Relaxed structures: P63/m Nb3S4(10-10) on Im-3m Mo(100)

3 cells of Nb3S4(10-10) on 10 of Mo(100), with [0001] along [03-1]; the film is strained by +3.9% and −1.9% in the plane and −0.1% along its normal. The learned potential PET-MAD placed the film on the substrate, for up to three pairs of terminations. DFT then relaxed up to 6 Å on each side of the interface, with the rest of the substrate held and the rest of the film rigid, and the same atoms of each slab alone.

The interface (80 Mo, 36 Nb and 48 S atoms), relaxed in r2SCAN+rVV10:
164
Lattice="3.1488 9.4465 0 -9.4465 3.1488 0 0 0 40.96" pbc="T T F"
Mo -4.713 1.579 6.749
Mo -1.565 1.579 6.749
Mo -7.862 4.728 6.749
Mo -4.714 4.728 6.749
Mo -1.565 4.728 6.749
Mo -7.862 7.877 6.749
Mo -4.714 7.877 6.749
Mo -1.565 7.877 6.749
Mo 1.584 7.877 6.749
Mo -4.714 11.026 6.749
Mo -9.444 3.149 8.102
Mo -6.295 3.149 8.102
Mo -3.146 3.149 8.102
Mo 0.003 3.149 8.102
Mo -6.295 6.298 8.102
Mo -3.146 6.298 8.102
Mo 0.003 6.298 8.102
Mo -6.295 9.447 8.102
Mo -3.146 9.447 8.102
Mo 0.003 9.447 8.102
Mo -4.721 1.576 9.761
Mo -1.572 1.576 9.761
Mo -7.87 4.724 9.761
Mo -4.721 4.724 9.761
Mo -1.572 4.724 9.761
Mo -7.87 7.873 9.761
Mo -4.721 7.873 9.761
Mo -1.572 7.873 9.761
Mo 1.577 7.873 9.761
Mo -4.721 11.022 9.761
Mo 0 0 11.294
Mo -6.298 3.149 11.294
Mo -3.149 3.149 11.294
Mo 0 3.149 11.294
Mo -6.298 6.298 11.294
Mo -3.149 6.298 11.294
Mo 0 6.298 11.294
Mo -6.298 9.446 11.294
Mo -3.149 9.446 11.294
Mo 0 9.446 11.294
Mo -4.725 1.596 12.91
Mo -1.571 1.586 12.906
Mo -7.86 4.729 12.919
Mo -4.713 4.732 12.933
Mo -1.561 4.724 12.921
Mo -7.858 7.859 12.914
Mo -4.713 7.865 12.898
Mo -1.572 7.874 12.9
Mo 1.567 7.872 12.896
Mo -4.727 11.026 12.882
Mo -0.002 0.013 14.377
Mo 0.005 3.15 14.425
Mo -6.285 3.168 14.43
Mo -3.14 3.16 14.431
Mo -3.134 6.299 14.429
Mo 0.013 6.291 14.433
Mo -6.297 9.439 14.395
Mo -3.127 9.467 14.379
Mo -0.003 9.469 14.394
Mo -6.277 6.292 14.459
Mo -1.618 1.557 16.032
Mo -7.893 4.718 16.041
Mo -4.633 7.867 15.989
Mo -1.517 7.93 16.014
Mo 1.507 7.859 15.995
Mo -4.787 11.034 15.955
Mo -4.742 1.641 16.082
Mo -1.508 4.729 16.08
Mo -4.682 4.767 16.119
Mo -7.809 7.861 16.051
Mo 3.022 9.348 17.379
Mo -6.165 9.396 17.445
Mo -3.247 9.556 17.418
Mo -6.379 3.149 17.544
Mo 0.061 3.081 17.493
Mo -3.124 3.264 17.511
Mo -0.111 9.472 17.473
Mo 0.186 6.285 17.649
Mo -2.828 6.459 17.557
Mo -6.153 6.388 17.682
S 1.166 4.078 19.301
S 2.075 7.22 19.252
S 0.128 0.998 19.395
S -5.058 7.802 19.422
S -3.838 10.852 19.446
S -6.04 4.589 19.54
S -1.419 6.475 19.632
S -2.361 3.379 19.811
Nb -4.676 2.337 19.916
Nb -3.72 5.451 19.939
Nb -2.556 8.61 19.929
S -0.272 9.633 19.857
Nb 2.065 8.98 20.909
Nb -0.033 2.746 20.972
Nb 0.971 5.811 20.957
Nb -5.734 9.795 21.049
Nb -7.762 3.491 21.122
Nb -6.713 6.638 21.101
Nb -3.236 3.661 22.109
Nb -2.177 6.792 22.064
Nb -1.141 9.95 22.124
S -5.476 2.659 22.243
S -3.401 8.963 22.227
S -4.44 5.819 22.278
S -1.825 1.484 22.417
S -0.798 4.66 22.419
S 0.257 7.775 22.411
S -5.843 11.56 22.75
S -7.909 5.274 22.785
S -6.875 8.432 22.752
Nb -0.65 2.839 24.24
Nb 0.399 5.988 24.24
Nb 1.449 9.137 24.24
S -2.979 3.617 24.692
S -1.929 6.766 24.692
S -0.88 9.914 24.692
S -0.116 0.921 25.665
S 0.934 4.069 25.665
S 1.984 7.218 25.665
Nb -2.443 1.699 26.119
Nb -1.393 4.848 26.119
Nb -0.344 7.997 26.119
S -4.564 2.42 27.549
S -3.514 5.569 27.549
S -2.465 8.718 27.549
S -1.269 3.05 27.974
S -0.22 6.199 27.974
S 0.83 9.348 27.974
S -7.077 5.011 28.059
S -6.027 8.16 28.059
S -4.977 11.309 28.059
Nb 0.12 0.854 28.272
Nb 1.17 4.002 28.272
Nb 2.22 7.151 28.272
Nb -4.737 4.224 29.195
Nb -3.688 7.373 29.195
Nb -2.638 10.521 29.195
Nb -3.075 1.918 29.469
Nb -2.025 5.067 29.469
Nb -0.975 8.216 29.469
Nb -7.93 5.287 30.373
Nb -6.881 8.436 30.373
Nb -5.831 11.584 30.373
S -0.732 1.138 30.588
S 0.317 4.287 30.588
S 1.367 7.436 30.588
S -6.546 3.076 30.679
S -5.496 6.224 30.679
S -4.446 9.373 30.679
S -3.247 3.726 31.12
S -2.198 6.874 31.12
S -1.148 10.023 31.12
Nb -5.359 4.433 32.561
Nb -4.31 7.581 32.561
Nb -3.26 10.73 32.561
S -7.738 5.221 32.973
S -6.688 8.37 32.973
S -5.638 11.519 32.973
S -4.873 2.521 34.058
S -3.823 5.67 34.058
S -2.774 8.818 34.058
Nb -7.088 3.256 34.279
Nb -6.038 6.405 34.279
Nb -4.989 9.554 34.279

The strained slab of P63/m Nb3S4(10-10) alone (36 Nb and 48 S atoms), relaxed in r2SCAN+rVV10:
84
Lattice="3.1488 9.4465 0 -9.4465 3.1488 0 0 0 28.8" pbc="T T F"
S 0.16 0.926 6.886
S 1.21 4.075 6.886
S 2.26 7.224 6.886
S -5.921 4.703 7.18
S -4.871 7.851 7.18
S -3.822 11 7.18
S -2.482 3.557 7.36
S -1.432 6.705 7.36
S -0.383 9.854 7.36
Nb -4.701 2.547 7.78
Nb -3.652 5.696 7.78
Nb -2.602 8.845 7.78
Nb -0.062 2.749 8.522
Nb 0.988 5.898 8.522
Nb 2.037 9.048 8.522
Nb -7.695 3.545 8.677
Nb -6.645 6.694 8.677
Nb -5.596 9.842 8.677
Nb -3.194 3.794 9.769
Nb -2.144 6.942 9.769
Nb -1.095 10.091 9.769
S -1.799 1.58 10.018
S -0.749 4.729 10.018
S 0.3 7.877 10.017
S -5.446 2.795 10.087
S -4.396 5.944 10.087
S -3.347 9.093 10.087
S -7.942 5.376 10.34
S -6.892 8.524 10.34
S -5.842 11.673 10.34
Nb -0.535 2.905 11.874
Nb 0.514 6.054 11.874
Nb 1.564 9.203 11.874
S -2.864 3.683 12.327
S -1.814 6.832 12.327
S -0.765 9.981 12.327
S -0.001 0.987 13.299
S 1.049 4.136 13.299
S 2.099 7.285 13.299
Nb -2.328 1.766 13.753
Nb -1.278 4.915 13.753
Nb -0.229 8.064 13.753
S -4.449 2.487 15.184
S -3.399 5.635 15.184
S -2.35 8.784 15.184
S -1.154 3.117 15.608
S -0.105 6.265 15.608
S 0.945 9.414 15.608
S -6.962 5.078 15.693
S -5.912 8.227 15.693
S -4.862 11.376 15.693
Nb 0.235 0.92 15.906
Nb 1.285 4.069 15.906
Nb 2.335 7.218 15.906
Nb -4.622 4.29 16.829
Nb -3.573 7.439 16.829
Nb -2.523 10.588 16.829
Nb -2.96 1.984 17.103
Nb -1.91 5.133 17.103
Nb -0.86 8.282 17.103
Nb -7.815 5.353 18.008
Nb -6.766 8.502 18.008
Nb -5.716 11.651 18.008
S -0.617 1.205 18.222
S 0.432 4.354 18.222
S 1.482 7.502 18.222
S -6.431 3.142 18.314
S -5.381 6.291 18.314
S -4.331 9.44 18.314
S -3.132 3.792 18.754
S -2.083 6.941 18.754
S -1.033 10.09 18.754
Nb -5.244 4.499 20.195
Nb -4.195 7.648 20.195
Nb -3.145 10.797 20.195
S -7.623 5.288 20.608
S -6.573 8.437 20.608
S -5.523 11.585 20.608
S -4.758 2.587 21.692
S -3.708 5.736 21.692
S -2.659 8.885 21.692
Nb -6.973 3.323 21.913
Nb -5.923 6.471 21.913
Nb -4.874 9.62 21.913

The interface (80 Mo, 36 Nb and 48 S atoms), relaxed in r2SCAN+rVV10:
164
Lattice="3.1488 9.4465 0 -9.4465 3.1488 0 0 0 40.96" pbc="T T F"
Mo -4.713 1.579 6.703
Mo -1.565 1.579 6.703
Mo -7.862 4.728 6.703
Mo -4.714 4.728 6.703
Mo -1.565 4.728 6.703
Mo -7.862 7.877 6.703
Mo -4.714 7.877 6.703
Mo -1.565 7.877 6.703
Mo 1.584 7.877 6.703
Mo -4.714 11.026 6.703
Mo -9.444 3.149 8.056
Mo -6.295 3.149 8.056
Mo -3.146 3.149 8.056
Mo 0.003 3.149 8.056
Mo -6.295 6.298 8.056
Mo -3.146 6.298 8.056
Mo 0.003 6.298 8.056
Mo -6.295 9.447 8.056
Mo -3.146 9.447 8.056
Mo 0.003 9.447 8.056
Mo -4.721 1.576 9.716
Mo -1.572 1.576 9.716
Mo -7.87 4.724 9.716
Mo -4.721 4.724 9.716
Mo -1.572 4.724 9.716
Mo -7.87 7.873 9.716
Mo -4.721 7.873 9.716
Mo -1.572 7.873 9.716
Mo 1.577 7.873 9.716
Mo -4.721 11.022 9.716
Mo 0 0 11.249
Mo -6.298 3.149 11.249
Mo -3.149 3.149 11.249
Mo 0 3.149 11.249
Mo -6.298 6.298 11.249
Mo -3.149 6.298 11.249
Mo 0 6.298 11.249
Mo -6.298 9.446 11.249
Mo -3.149 9.446 11.249
Mo 0 9.446 11.249
Mo -7.871 4.715 12.846
Mo -7.869 7.871 12.845
Mo -4.726 7.885 12.849
Mo -4.734 1.577 12.875
Mo -1.579 1.563 12.879
Mo -4.718 4.721 12.851
Mo -1.578 4.715 12.857
Mo -1.58 7.877 12.869
Mo 1.574 7.868 12.863
Mo -4.732 11.017 12.87
Mo -6.289 6.285 14.324
Mo 0 0.014 14.391
Mo -6.293 3.128 14.381
Mo -3.151 3.128 14.366
Mo -0.018 3.153 14.355
Mo -3.158 6.296 14.367
Mo -0.034 6.299 14.353
Mo -3.151 9.444 14.399
Mo -0.013 9.44 14.391
Mo -6.303 9.459 14.383
Mo 1.54 4.734 15.913
Mo -1.587 1.58 16.049
Mo -7.843 4.73 15.97
Mo -4.678 4.688 15.97
Mo -1.58 4.702 16.019
Mo -4.718 7.903 15.96
Mo -1.586 7.863 16.049
Mo 1.534 7.878 15.974
Mo -4.746 11.032 16.018
Mo -1.555 10.98 16.058
Mo -6.312 6.314 17.294
Mo 0.139 3.128 17.442
Mo -3.191 3.178 17.39
Mo -0.069 6.24 17.417
Mo -3.217 6.361 17.43
Mo -0.002 0.092 17.506
Mo -6.238 3.115 17.475
Mo 0.16 9.278 17.493
Mo -3.208 9.443 17.506
Mo -6.479 9.416 17.57
Nb -5.054 7.775 19.012
Nb -4.812 11.091 19.07
Nb -7.239 4.961 19.228
S 1.128 5.779 19.403
S 1.967 8.802 19.499
S -0.066 2.625 19.793
S -6.492 2.97 20.462
S -5.48 6.027 20.649
S -4.216 9.308 20.66
Nb -6.714 9.968 20.939
Nb -8.995 3.621 20.957
Nb -7.754 7.117 20.952
S -1.524 1.284 22.419
S -0.45 4.497 22.406
S 0.626 7.596 22.401
S -7.691 5.104 22.782
S -6.56 8.268 22.827
S -5.546 11.396 22.821
S -4.01 3.888 22.931
S -2.974 7.04 22.925
S -1.894 10.204 22.942
Nb -6.247 2.896 23.171
Nb -5.207 6.012 23.177
Nb -4.119 9.203 23.188
Nb -1.657 3.114 24.051
Nb -0.597 6.27 24.066
Nb 0.437 9.395 24.072
Nb -0.007 0.801 24.335
Nb 1.04 3.944 24.327
Nb 2.098 7.099 24.347
Nb -4.846 4.171 25.268
Nb -3.797 7.319 25.268
Nb -2.747 10.468 25.268
S -7.099 3.161 25.479
S -6.049 6.31 25.479
S -5 9.459 25.479
S -3.461 1.971 25.56
S -2.412 5.12 25.56
S -1.362 8.268 25.56
S -0.169 2.601 25.986
S 0.881 5.75 25.986
S 1.93 8.898 25.986
Nb -2.28 3.321 27.419
Nb -1.23 6.47 27.419
Nb -0.18 9.619 27.419
S -4.608 4.099 27.872
S -3.559 7.248 27.872
S -2.509 10.397 27.872
S -1.745 1.403 28.844
S -0.695 4.552 28.844
S 0.355 7.701 28.844
Nb -4.072 2.182 29.298
Nb -3.023 5.331 29.298
Nb -1.973 8.479 29.298
S -6.134 2.868 30.822
S -5.084 6.017 30.822
S -4.035 9.166 30.822
S -8.603 5.44 31.098
S -7.553 8.588 31.098
S -6.504 11.737 31.098
S -2.808 3.507 31.153
S -1.759 6.656 31.153
S -0.709 9.804 31.153
Nb -1.427 1.298 31.38
Nb -0.377 4.447 31.38
Nb 0.672 7.596 31.38
Nb -6.289 4.667 32.497
Nb -5.239 7.816 32.497
Nb -4.19 10.965 32.497
Nb -4.568 2.348 32.652
Nb -3.519 5.497 32.652
Nb -2.469 8.646 32.652
Nb 0.115 2.538 33.367
Nb 1.165 5.687 33.367
Nb 2.215 8.836 33.367
S -2.094 1.524 33.791
S -1.045 4.673 33.791
S 0.005 7.822 33.791
S -8.117 3.529 33.97
S -7.067 6.678 33.97
S -6.018 9.827 33.97
S -4.695 4.139 34.283
S -3.646 7.288 34.283
S -2.596 10.437 34.283

The strained slab of P63/m Nb3S4(10-10) alone (36 Nb and 48 S atoms), relaxed in r2SCAN+rVV10:
84
Lattice="3.1488 9.4465 0 -9.4465 3.1488 0 0 0 28.8" pbc="T T F"
Nb -7.142 4.901 6.855
Nb -6.093 8.05 6.854
Nb -5.043 11.199 6.854
S 0.075 2.496 7.07
S 1.124 5.645 7.07
S 2.174 8.793 7.07
S -6.494 2.936 8.141
S -5.444 6.085 8.141
S -4.395 9.233 8.141
Nb -8.871 3.728 8.559
Nb -7.822 6.878 8.559
Nb -6.772 10.026 8.559
S -1.525 1.284 10.038
S -0.476 4.433 10.038
S 0.574 7.581 10.038
S -7.677 5.079 10.481
S -6.628 8.227 10.481
S -5.578 11.376 10.481
S -4.057 3.875 10.553
S -3.007 7.024 10.553
S -1.957 10.173 10.553
Nb -6.292 2.87 10.804
Nb -5.242 6.018 10.804
Nb -4.193 9.167 10.804
Nb -1.695 3.089 11.688
Nb -0.646 6.238 11.688
Nb 0.404 9.387 11.688
Nb -0.034 0.778 11.976
Nb 1.016 3.927 11.976
Nb 2.066 7.076 11.977
Nb -4.882 4.15 12.897
Nb -3.833 7.299 12.897
Nb -2.783 10.448 12.897
S -7.135 3.141 13.108
S -6.085 6.29 13.108
S -5.036 9.438 13.108
S -3.497 1.95 13.189
S -2.448 5.099 13.189
S -1.398 8.248 13.189
S -0.205 2.58 13.615
S 0.845 5.729 13.615
S 1.894 8.878 13.615
Nb -2.316 3.301 15.048
Nb -1.266 6.45 15.048
Nb -0.216 9.599 15.048
S -4.644 4.079 15.501
S -3.595 7.228 15.501
S -2.545 10.376 15.501
S -1.781 1.383 16.473
S -0.731 4.531 16.473
S 0.318 7.68 16.473
Nb -4.108 2.161 16.927
Nb -3.059 5.31 16.927
Nb -2.009 8.459 16.927
S -6.17 2.848 18.451
S -5.12 5.996 18.451
S -4.071 9.145 18.451
S -8.639 5.419 18.727
S -7.59 8.568 18.727
S -6.54 11.717 18.727
S -2.844 3.486 18.782
S -1.795 6.635 18.782
S -0.745 9.784 18.782
Nb -1.463 1.277 19.009
Nb -0.413 4.426 19.009
Nb 0.636 7.575 19.009
Nb -6.325 4.647 20.126
Nb -5.276 7.795 20.126
Nb -4.226 10.944 20.126
Nb -4.604 2.328 20.281
Nb -3.555 5.477 20.281
Nb -2.505 8.626 20.281
Nb 0.079 2.518 20.996
Nb 1.129 5.667 20.996
Nb 2.179 8.816 20.996
S -2.13 1.504 21.42
S -1.081 4.653 21.42
S -0.031 7.801 21.42
S -8.153 3.509 21.599
S -7.104 6.658 21.599
S -6.054 9.806 21.599
S -4.731 4.119 21.912
S -3.682 7.268 21.912
S -2.632 10.416 21.912
